Relaxed point defects in Ba2Sr2HfZr3O12 (Pm)

Each is one defect in a periodic cell, named by the atoms that it adds and removes. Nearby atoms may have rearranged, and its site needn't be the most stable one. Unless it was free, the lattice is the bulk crystal's, which may come from another functional.

One O vacancy (Ba8Hf4O47Sr8Zr12, charge +2), relaxed in HSE06:
79
Lattice="-0.0018 8.2862 -5.8788 -0.0018 -8.2862 -5.8788 -11.7751 0 -0.0036" pbc="T T T"
Ba -1.497 0.032 -11.69
O -2.924 -1.894 -10.294
O -8.816 -1.828 -10.318
O -2.969 1.819 -10.252
O -8.872 1.895 -10.268
Ba -4.383 0.021 -8.864
Zr -7.405 -2.109 -8.844
Zr -1.455 -2.095 -8.79
Ba -10.304 0.01 -8.808
Zr -7.352 2.088 -8.82
Zr -1.481 2.152 -8.83
Sr -10.165 4.051 -8.838
Sr -4.447 4.132 -8.767
O -7.175 -0.009 -8.685
O -1.302 0.019 -8.701
O -11.727 -5.961 -7.384
O -5.832 -5.844 -7.386
O -11.717 -2.376 -7.381
O -11.763 2.422 -7.356
O -5.871 2.353 -7.359
O -8.786 -6.162 -7.283
O -2.891 -6.193 -7.296
O -5.931 -2.487 -7.321
O -8.842 -2.087 -7.334
O -8.832 2.14 -7.338
O -2.919 2.095 -7.337
O -0.008 5.83 -7.287
O -2.847 -2.066 -7.163
O -5.988 5.887 -7.246
Zr -4.559 -2.165 -5.999
O -10.454 0.017 -5.99
Ba -7.366 -8.267 -5.88
Hf -10.313 -6.204 -5.874
Zr -4.393 -6.129 -5.856
Sr -1.402 -4.17 -5.909
Hf -10.31 -2.103 -5.88
O -4.495 -0.063 -5.899
Ba -7.434 0.036 -5.863
Ba -1.433 0.075 -5.912
Hf -10.298 2.133 -5.873
Zr -4.403 2.091 -5.888
Zr -4.425 6.186 -5.891
Sr -7.516 -4.244 -5.845
Sr -7.383 4.122 -5.831
Hf -10.266 6.182 -5.839
O -10.112 -4.143 -5.669
O -4.114 4.143 -5.735
Sr -1.468 4.077 -5.703
O -10.029 4.156 -5.652
O -4.025 -4.08 -5.536
O -0.138 -2.13 -4.489
O -5.915 -6.106 -4.445
O -0.023 -6.112 -4.441
O -8.822 -1.889 -4.433
O -8.859 1.865 -4.399
O -2.968 1.929 -4.375
O -5.901 2.232 -4.43
O -0.024 2.201 -4.441
O -11.76 6.101 -4.404
O -5.838 6.073 -4.35
O -5.665 -2.134 -4.254
O -1.829 -4.078 -3.272
O -7.579 -4.139 -3.189
O -7.697 4.155 -3.173
Sr -4.388 4.079 -3.102
O -1.728 4.14 -3.08
Ba -10.246 0.026 -2.953
Sr -10.312 4.136 -2.958
Zr -7.354 -2.106 -2.923
O -1.4 -0.068 -2.921
Ba -4.445 0.08 -2.897
Zr -7.367 2.135 -2.938
Zr -1.47 2.086 -2.924
Zr -1.326 -2.159 -2.791
O -7.206 0.016 -2.828
O -3.075 -2.072 -1.685
O -8.888 -2.105 -1.507
O -10.477 -0.01 -0.128
O -4.577 0.015 -0.111

One O vacancy (Ba8Hf4O47Sr8Zr12, charge +1, atomic moments summing to 0.3 μB), loosely relaxed in HSE06:
79
Lattice="-0.0018 8.2862 -5.8788 -0.0018 -8.2862 -5.8788 -11.7751 0 -0.0036" pbc="T T T"
Ba -1.492 0.022 -11.718
O -2.914 -1.858 -10.311
O -8.81 -1.841 -10.33
O -8.881 1.874 -10.264
O -2.979 1.82 -10.248
Sr -10.225 4.096 -8.85
Zr -7.391 -2.11 -8.834
Zr -1.459 -2.1 -8.806
Ba -10.295 0.004 -8.818
Ba -4.392 0.006 -8.846
Zr -7.36 2.102 -8.821
Zr -1.473 2.128 -8.826
O -7.175 -0.004 -8.695
O -1.283 0.012 -8.694
O -11.721 -5.916 -7.391
O -5.843 -5.835 -7.387
O -8.853 -2.081 -7.352
O -11.738 2.427 -7.38
O -5.86 2.398 -7.378
O -8.785 -6.18 -7.286
O -2.891 -6.189 -7.301
O -5.923 -2.46 -7.313
O -11.756 -2.395 -7.343
O -2.915 -2.074 -7.286
O -8.812 2.116 -7.318
O -2.903 2.093 -7.321
O -5.975 5.867 -7.266
O -0.038 5.859 -7.285
O -10.473 0.011 -5.998
O -4.567 -0.031 -5.96
Ba -7.379 -8.27 -5.878
Hf -10.309 -6.19 -5.879
Zr -4.404 -6.152 -5.868
Sr -1.44 -4.154 -5.869
Hf -10.305 -2.105 -5.881
Zr -4.503 -2.145 -5.949
Ba -7.414 0.026 -5.87
Ba -1.474 0.016 -5.877
Hf -10.303 2.121 -5.881
Zr -4.409 2.102 -5.885
Hf -10.283 6.181 -5.857
Zr -4.424 6.181 -5.884
Sr -7.467 -4.21 -5.844
Sr -7.394 4.12 -5.832
Sr -1.465 4.096 -5.759
O -10.071 -4.142 -5.675
O -4.098 4.144 -5.694
O -10.033 4.152 -5.671
O -4.056 -4.109 -5.585
O -5.928 -6.087 -4.454
O -0.03 -6.102 -4.458
O -0.032 2.201 -4.459
O -0.029 -2.159 -4.422
O -8.812 -1.866 -4.447
O -8.871 1.865 -4.393
O -2.976 1.874 -4.371
O -5.916 2.235 -4.44
O -11.739 6.099 -4.39
O -5.763 -2.17 -4.305
O -5.837 6.07 -4.347
O -7.635 -4.14 -3.183
O -1.791 -4.109 -3.227
O -7.696 4.153 -3.164
Sr -4.39 4.104 -3.052
O -1.743 4.143 -3.131
Ba -10.265 0.014 -2.954
Sr -10.306 4.141 -2.97
Sr -4.412 -4.134 -2.936
Zr -7.365 -2.109 -2.929
Zr -1.384 -2.139 -2.85
Ba -4.414 0.018 -2.939
O -1.327 -0.033 -2.858
Zr -7.366 2.125 -2.938
Zr -1.467 2.097 -2.934
O -7.191 0.011 -2.825
O -3.042 -2.08 -1.604
O -8.9 -2.093 -1.513
O -10.481 -0.004 -0.128
O -4.6 0.01 -0.126

One O vacancy (Ba8Hf4O47Sr8Zr12), relaxed in HSE06:
79
Lattice="-0.0018 8.2862 -5.8788 -0.0018 -8.2862 -5.8788 -11.7751 0 -0.0036" pbc="T T T"
O -10.531 -0.003 -11.752
O -4.667 0.001 -11.756
Ba -7.403 -0.001 -11.724
Ba -1.494 0.001 -11.722
O -8.911 -1.93 -10.22
O -3.008 -1.92 -10.212
O -8.917 1.936 -10.217
O -3.018 1.909 -10.201
O -7.754 -4.141 -8.755
O -1.81 -4.144 -8.754
Zr -7.373 -2.113 -8.821
Zr -1.466 -2.105 -8.812
Ba -10.273 0.002 -8.784
O -7.131 -0.002 -8.824
Ba -4.389 0.002 -8.788
O -1.227 0.001 -8.821
Zr -7.371 2.111 -8.818
Zr -1.467 2.11 -8.822
O -7.733 4.143 -8.753
O -1.812 4.152 -8.781
O -11.691 -5.97 -7.415
O -5.833 -5.892 -7.398
O -5.82 -2.377 -7.427
O -11.693 -2.333 -7.401
O -5.834 2.343 -7.396
O -11.694 2.356 -7.407
O -11.705 5.934 -7.379
O -5.841 5.92 -7.398
O -8.762 -1.918 -7.254
O -2.872 -1.921 -7.26
O -8.772 1.922 -7.261
O -2.876 1.924 -7.278
Sr -7.382 -4.15 -5.955
Sr -7.373 4.141 -5.95
Hf -10.301 -6.179 -5.881
Zr -4.412 -6.171 -5.875
Sr -1.456 -4.12 -5.932
Hf -10.294 -2.107 -5.881
Zr -4.419 -2.119 -5.884
O -10.516 0.002 -5.874
O -4.637 -0.014 -5.857
Ba -1.483 0.011 -5.85
Hf -10.297 2.112 -5.879
Zr -4.407 2.11 -5.874
Sr -1.441 4.14 -5.941
Hf -10.294 6.178 -5.87
Zr -4.414 6.176 -5.885
O -9.983 -4.144 -5.847
O -4.035 -4.134 -5.805
Ba -7.398 0.009 -5.842
O -9.967 4.144 -5.836
O -4.037 4.143 -5.834
O -5.959 -5.917 -4.464
O -0.059 -5.942 -4.483
O -5.938 -2.357 -4.464
O -0.048 -2.337 -4.464
O -0.059 2.347 -4.481
O -5.956 2.372 -4.462
O -5.954 5.911 -4.469
O -0.051 5.934 -4.469
O -8.905 -1.943 -4.343
O -8.912 1.936 -4.338
O -3.017 1.936 -4.32
Sr -4.408 -4.152 -2.997
Sr -10.302 -4.148 -3.007
O -1.25 -0.016 -2.959
Sr -10.316 4.138 -3.008
Sr -4.414 4.145 -3.023
Zr -7.367 -2.111 -2.936
Zr -1.447 -2.111 -2.934
Ba -10.268 0.004 -2.91
O -7.135 0.003 -2.941
Ba -4.385 0 -2.915
Zr -7.37 2.118 -2.935
Zr -1.47 2.108 -2.938
O -8.776 -1.92 -1.386
O -2.889 -1.918 -1.433
O -8.765 1.918 -1.375
O -2.871 1.914 -1.388
